Relaxed surfaces of BeLiP (F-43m)

Miller indices refer to the conventional cell with roughly a = 5.3 Å. A slab's termination, or an adsorbate's site, needn't be the most stable one. Unless it was free, the lattice is the bulk crystal's, which may come from another functional.

A (110) slab (8 Be, 8 Li and 8 P atoms), relaxed in r2SCAN+rVV10:
24
Lattice="3.7888 0 0 0 5.3581 0 0 0 27.3207" pbc="T T F"
Li 0 2.751 6.619
P 1.894 1.26 7.046
Be 0 0.31 7.485
Be 1.894 2.624 8.849
P 0 3.944 8.835
Li 1.894 5.274 9.001
Be 0 0.004 10.846
P 1.894 1.323 10.836
Li 0 2.68 10.782
Be 1.894 2.654 12.708
P 0 3.996 12.699
Li 1.894 5.334 12.729
P 1.894 1.316 14.622
Li 0 2.655 14.592
Be 0 5.333 14.613
Li 1.894 0.001 16.538
Be 1.894 2.683 16.475
P 0 4.002 16.485
Li 0 2.595 18.32
P 1.894 1.265 18.486
Be 0 5.303 18.472
Be 1.894 2.989 19.836
P 0 3.939 20.275
Li 1.894 0.072 20.702

A (110) slab (16 Be, 16 Li and 16 P atoms), relaxed in r2SCAN+rVV10:
48
Lattice="3.7888 0 0 0 10.7163 0 0 0 29.2151" pbc="T T F"
Li 0 2.771 6.707
P 1.894 1.257 7.037
Be 0 0.285 7.442
Li 1.894 5.373 8.496
Be 1.894 2.688 8.808
P 0 3.961 8.841
P 0 9.29 8.868
Li 1.894 0.027 9.007
Be 1.894 8.303 9.301
Be 0 5.292 10.62
P 1.894 6.632 10.649
Li 0 2.654 10.739
Be 0 0.014 10.942
P 1.894 1.296 10.904
Li 0 7.968 10.888
Li 1.894 5.351 12.601
Be 1.894 2.665 12.692
P 0 3.996 12.664
P 0 9.337 12.75
Be 1.894 8.038 12.755
Li 1.894 10.688 12.796
Be 0 5.331 14.513
P 1.894 6.664 14.539
Li 0 2.648 14.55
P 1.894 1.306 14.676
Li 0 8.006 14.665
Be 0 10.689 14.702
Li 1.894 5.33 16.419
Be 1.894 2.679 16.46
P 0 3.979 16.465
Be 1.894 8.024 16.523
P 0 9.354 16.552
Li 1.894 10.71 16.614
Li 0 2.61 18.327
Be 0 5.372 18.273
P 1.894 6.654 18.311
Li 0 8.012 18.476
P 1.894 1.274 18.566
Be 0 10.65 18.595
Be 1.894 2.945 19.914
Li 1.894 5.385 20.209
P 0 3.932 20.347
Be 1.894 8.046 20.408
P 0 9.319 20.374
Li 1.894 0.015 20.719
Be 0 5.644 21.773
P 1.894 6.615 22.178
Li 0 8.13 22.508

A (111) slab (5 Be, 5 Li and 5 P atoms), relaxed in r2SCAN+rVV10 with the first 5 atoms held:
15
Lattice="3.7888 0 0 -1.8944 3.2812 0 0 0 27.9809" pbc="T T F"
Be 0 2.187 11.67
Li 0 0 13.217
P 0 2.187 13.99
Be 1.894 1.094 14.764
Li 0 2.187 16.311
Li 0 2.187 6.717
P 1.894 1.094 7.727
Be 0 0 8.339
Li 1.894 1.094 10.043
P 0 0 10.959
P 1.894 1.094 17.28
Be 0 0 17.873
Li 1.894 1.094 19.612
P 0 0 20.705
Be 0 2.187 20.925

A (331) slab (10 Be, 10 Li and 10 P atoms), relaxed in r2SCAN+rVV10 with the first 12 atoms held:
30
Lattice="3.7888 0 0 1.8944 8.2574 0 0 0 25.7378" pbc="T T F"
Li 3.789 3.477 10.718
P 1.894 2.173 11.025
Be 3.789 0.869 11.332
Li 1.894 6.519 11.947
P 3.789 5.215 12.254
Be 1.894 3.911 12.562
Li 1.894 1.304 13.176
P 0 0 13.484
Be 3.789 6.954 13.791
Li 3.789 4.346 14.405
P 1.894 3.042 14.713
Be 3.789 1.738 15.02
Li 3.789 2.739 6.733
P 1.894 1.305 7.355
Li 1.894 5.667 7.904
Be 3.789 0.49 7.997
P 3.789 4.343 8.563
Be 1.894 3.086 8.815
Li 1.894 0.416 9.537
P 1.894 7.351 9.747
Be 3.789 6.057 9.975
Li 1.894 7.259 15.566
P 3.789 6.004 16.126
Be 1.894 4.698 16.386
Li 1.894 2.112 16.81
Be 3.789 7.929 17.053
P 3.789 0.739 17.272
Be 3.789 2.707 18.282
P 1.894 3.756 18.453
Li 3.789 5.278 18.562
